Relaxed structures from a DFT study of the etch step (*N)2(*NH)SiBr + HF(g) + H2O(g) → (*N)2(*NH)SiF + HBr(g) + H2O(g) (HF replacing Br, with H2O as the proton's relay) on β-Si3N4(0001) with 6.0 NH2 and 6.0 NH per nm²

They can include metastable forms, forms that only their symmetry keeps from distorting, and reference structures, such as a clean host or a free molecule. Many lattices were held, and may come from another functional. Learned potentials proposed many of the starting structures, and made any amorphous part.

A slab (1 Br, 1 F, 46 H, 68 N, 1 O and 45 Si atoms), relaxed in r2SCAN+rVV10 with the first 60 atoms held:
162
Lattice="13.1581 0 0 -6.5791 11.3953 0 0 0 25" pbc="T T F"
H 10.907 0.976 6
H 6.859 1.361 6
H 1.971 1.461 6
H 4.328 4.775 6
H 0.28 5.159 6
H 8.55 5.26 6
H -2.251 8.573 6
H 6.859 8.958 6
H 1.971 9.058 6
H 4.546 1.866 6.36
H -0.657 2.727 6.36
H 9.269 3.005 6.359
H -2.033 5.664 6.36
H 5.922 6.525 6.36
H 2.689 6.803 6.359
H 4.546 9.463 6.36
H -0.657 10.323 6.36
H -3.89 10.602 6.359
N 8.772 0 7.197
Si 10.487 0.212 7.197
Si 7.731 1.379 7.197
Si 1.52 2.207 7.197
N -0.203 2.392 7.197
N 4.609 2.426 7.197
N 8.752 2.779 7.197
N 2.193 3.798 7.197
Si 3.908 4.011 7.197
Si 1.152 5.177 7.197
Si 8.099 6.006 7.197
N -1.97 6.225 7.197
N 6.376 6.191 7.197
N 2.173 6.577 7.197
N -4.386 7.597 7.197
Si -2.672 7.809 7.197
Si 7.731 8.975 7.197
Si 1.52 9.804 7.197
N -0.203 9.989 7.197
N 4.609 10.023 7.197
N -4.406 10.375 7.197
N 4.386 0 8.649
N 10.985 1.02 8.649
N 1.97 1.372 8.649
N 6.783 1.406 8.649
Si 5.059 1.591 8.649
Si -1.152 2.42 8.649
Si 9.251 3.586 8.649
N -2.193 3.799 8.649
N 4.406 4.818 8.649
N 0.203 5.205 8.649
N 8.549 5.171 8.649
Si -1.52 5.389 8.649
Si 5.427 6.218 8.649
Si 2.672 7.384 8.649
N 4.386 7.597 8.649
N -2.173 8.617 8.649
N 1.97 8.969 8.649
N 6.782 9.003 8.649
Si 5.059 9.188 8.649
Si -1.152 10.017 8.649
Si -3.908 11.183 8.649
N 8.773 0.001 10.127
Si 10.493 0.199 10.101
Si 7.74 1.389 10.101
Si 1.507 2.211 10.097
N -0.218 2.385 10.098
N 4.616 2.413 10.097
N 8.758 2.792 10.094
N 2.191 3.798 10.125
Si 3.912 4.001 10.097
Si 1.156 5.189 10.101
Si 8.085 6.008 10.101
N -1.964 6.211 10.091
N 6.36 6.19 10.093
N 2.181 6.59 10.1
N -4.386 7.598 10.129
Si -2.665 7.797 10.102
Si 7.738 8.986 10.102
Si 1.507 9.807 10.103
N -0.219 9.99 10.095
N 4.619 10.011 10.094
N -4.403 10.395 10.095
N 4.404 4.808 11.546
N 0.209 5.206 11.548
N 10.99 1 11.557
N 1.962 1.382 11.568
N 6.798 1.413 11.556
Si 5.081 1.585 11.553
Si -1.173 2.407 11.554
Si 9.241 3.602 11.556
N 10.961 3.797 11.646
N 8.529 5.174 11.554
Si -1.51 5.386 11.552
Si 5.416 6.211 11.553
Si 2.667 7.409 11.557
N 4.386 7.601 11.647
N -2.169 8.6 11.554
N 1.959 8.983 11.558
N 6.794 9.01 11.551
Si 5.078 9.186 11.554
Si -1.163 10.002 11.557
Si -3.908 11.19 11.559
N 4.388 0.002 11.65
N -0.167 2.426 12.943
N 4.576 2.468 12.93
N 8.749 2.725 12.938
N 6.422 6.224 12.933
N -2.027 6.253 12.928
N 2.145 6.538 12.93
N -0.159 10.005 12.938
N 4.569 10.052 12.935
N -4.411 10.313 12.919
Si 10.478 0.226 13.024
Si 7.725 1.359 13.021
Si 1.514 2.26 12.977
Si 3.898 4.029 13.008
Si 1.121 5.179 13.022
Si 8.118 6.009 13.018
Si -2.686 7.83 13.022
Si 7.72 8.96 13.018
Si 1.534 9.804 13.029
N 2.193 3.821 13.147
N 8.769 7.597 13.18
N 2.195 11.393 13.18
H 9.508 2.682 13.619
H -0.503 3.096 13.639
H -2.446 5.621 13.613
H 6.095 6.91 13.615
H 4.2 9.412 13.637
H -0.52 10.651 13.64
H 4.348 1.85 13.703
H -3.729 10.354 13.673
H 2.603 6.831 13.785
N 10.914 1.128 14.429
N 6.733 1.294 14.437
N 0.118 5.081 14.415
N 8.674 5.176 14.422
N -2.241 8.715 14.433
N 6.718 8.885 14.425
N 4.462 4.739 14.491
H 5.468 4.888 14.454
H -0.571 5.817 14.499
N 2.077 8.996 14.455
H 11.894 1.301 14.609
H 8.382 4.218 14.557
H -1.259 8.889 14.594
H 6.11 9.679 14.581
H 6.16 2.094 14.666
H 4.052 5.639 14.728
H 1.638 8.151 14.794
Br 1.997 1.272 14.996
H 2.273 9.609 15.235
H 10.433 0.853 15.275
H 7.214 0.955 15.261
H 0.654 5.016 15.273
H 8.626 5.707 15.281
H -2.706 8.418 15.28
H 7.235 8.669 15.269
H 3.689 4.078 15.927
F 2.351 6.34 16.148
H 2.435 3.345 16.463
H 2.559 5.418 16.46
O 3.047 4.058 16.697

A slab (1 F, 43 H, 68 N and 45 Si atoms), relaxed in r2SCAN+rVV10 with the first 60 atoms held:
157
Lattice="13.1581 0 0 -6.5791 11.3953 0 0 0 25" pbc="T T F"
H 10.907 0.976 6
H 6.859 1.361 6
H 1.971 1.461 6
H 4.328 4.775 6
H 0.28 5.159 6
H 8.55 5.26 6
H -2.251 8.573 6
H 6.859 8.958 6
H 1.971 9.058 6
H 4.546 1.866 6.36
H -0.657 2.727 6.36
H 9.269 3.005 6.359
H -2.033 5.664 6.36
H 5.922 6.525 6.36
H 2.689 6.803 6.359
H 4.546 9.463 6.36
H -0.657 10.323 6.36
H -3.89 10.602 6.359
N 8.772 0 7.197
Si 10.487 0.212 7.197
Si 7.731 1.379 7.197
Si 1.52 2.207 7.197
N -0.203 2.392 7.197
N 4.609 2.426 7.197
N 8.752 2.779 7.197
N 2.193 3.798 7.197
Si 3.908 4.011 7.197
Si 1.152 5.177 7.197
Si 8.099 6.006 7.197
N -1.97 6.225 7.197
N 6.376 6.191 7.197
N 2.173 6.577 7.197
N -4.386 7.597 7.197
Si -2.672 7.809 7.197
Si 7.731 8.975 7.197
Si 1.52 9.804 7.197
N -0.203 9.989 7.197
N 4.609 10.023 7.197
N -4.406 10.375 7.197
N 4.386 0 8.649
N 10.985 1.02 8.649
N 1.97 1.372 8.649
N 6.783 1.406 8.649
Si 5.059 1.591 8.649
Si -1.152 2.42 8.649
Si 9.251 3.586 8.649
N -2.193 3.799 8.649
N 4.406 4.818 8.649
N 0.203 5.205 8.649
N 8.549 5.171 8.649
Si -1.52 5.389 8.649
Si 5.427 6.218 8.649
Si 2.672 7.384 8.649
N 4.386 7.597 8.649
N -2.173 8.617 8.649
N 1.97 8.969 8.649
N 6.782 9.003 8.649
Si 5.059 9.188 8.649
Si -1.152 10.017 8.649
Si -3.908 11.183 8.649
N 8.773 0.001 10.131
Si 10.494 0.199 10.102
Si 7.74 1.392 10.101
Si 1.509 2.217 10.088
N -0.217 2.389 10.097
N 4.617 2.415 10.095
N 8.763 2.793 10.096
N 2.193 3.804 10.125
Si 3.914 4.002 10.101
Si 1.159 5.193 10.1
Si 8.086 6.006 10.101
N -1.96 6.212 10.093
N 6.36 6.186 10.094
N 2.179 6.594 10.095
N -4.385 7.595 10.121
Si -2.665 7.799 10.104
Si 7.737 8.979 10.099
Si 1.504 9.806 10.102
N -0.221 9.99 10.096
N 4.617 10.009 10.094
N -4.401 10.387 10.1
N 1.979 1.397 11.537
N 6.79 8.989 11.546
N 10.992 1 11.558
N 6.796 1.42 11.556
Si 5.077 1.587 11.552
Si -1.162 2.404 11.561
Si 9.249 3.606 11.558
N 4.408 4.802 11.556
N 0.217 5.215 11.554
N 8.536 5.178 11.553
Si -1.504 5.389 11.555
Si 5.419 6.207 11.557
Si 2.667 7.404 11.556
N 4.385 7.594 11.648
N -2.18 8.605 11.557
N 1.952 8.976 11.555
Si 5.076 9.18 11.554
Si -1.169 10.002 11.559
Si -3.913 11.201 11.554
N 4.385 0.004 11.65
N -2.186 3.797 11.655
N 4.559 2.461 12.932
N 8.75 2.731 12.938
N 6.424 6.206 12.939
N -2.005 6.265 12.927
N 2.168 6.532 12.939
N -0.157 10.024 12.937
N 4.566 10.048 12.935
N -4.47 10.358 12.928
Si 10.479 0.223 13.022
Si 7.728 1.367 13.016
Si 1.541 2.246 12.959
N -0.147 2.403 12.952
Si 3.898 4.036 13.022
Si 1.136 5.177 13.02
Si 8.124 6.014 13.018
Si -2.686 7.828 13.038
Si 7.71 8.964 13.017
Si 1.537 9.808 13.019
N 8.772 0.002 13.182
N 2.191 3.811 13.172
N -4.393 7.611 13.156
H 9.503 2.693 13.627
H -0.479 3.099 13.623
H -2.383 5.638 13.637
H 2.919 6.496 13.629
H 6.084 6.884 13.623
H 4.166 9.414 13.627
H -0.497 10.7 13.621
H 4.303 1.834 13.687
H -4.154 10.761 13.8
F 2.031 1.408 14.252
N 10.915 1.127 14.428
N 6.728 1.312 14.432
N 4.332 4.922 14.434
N 0.14 5.087 14.425
N 8.698 5.2 14.423
N 6.729 8.889 14.433
N 2.095 8.977 14.427
N -2.176 8.52 14.524
H -1.229 8.877 14.544
H 11.897 1.316 14.577
H 6.152 2.124 14.609
H 8.386 4.259 14.613
H 5.309 5.141 14.576
H -0.512 5.839 14.601
H 1.766 8.032 14.57
H 6.085 9.648 14.606
H -2.798 9.173 14.978
H 10.465 0.82 15.28
H 7.234 1.052 15.269
H 3.883 4.615 15.287
H 0.625 4.811 15.269
H 8.771 5.762 15.26
H 7.218 8.612 15.274
H 2.039 9.518 15.281
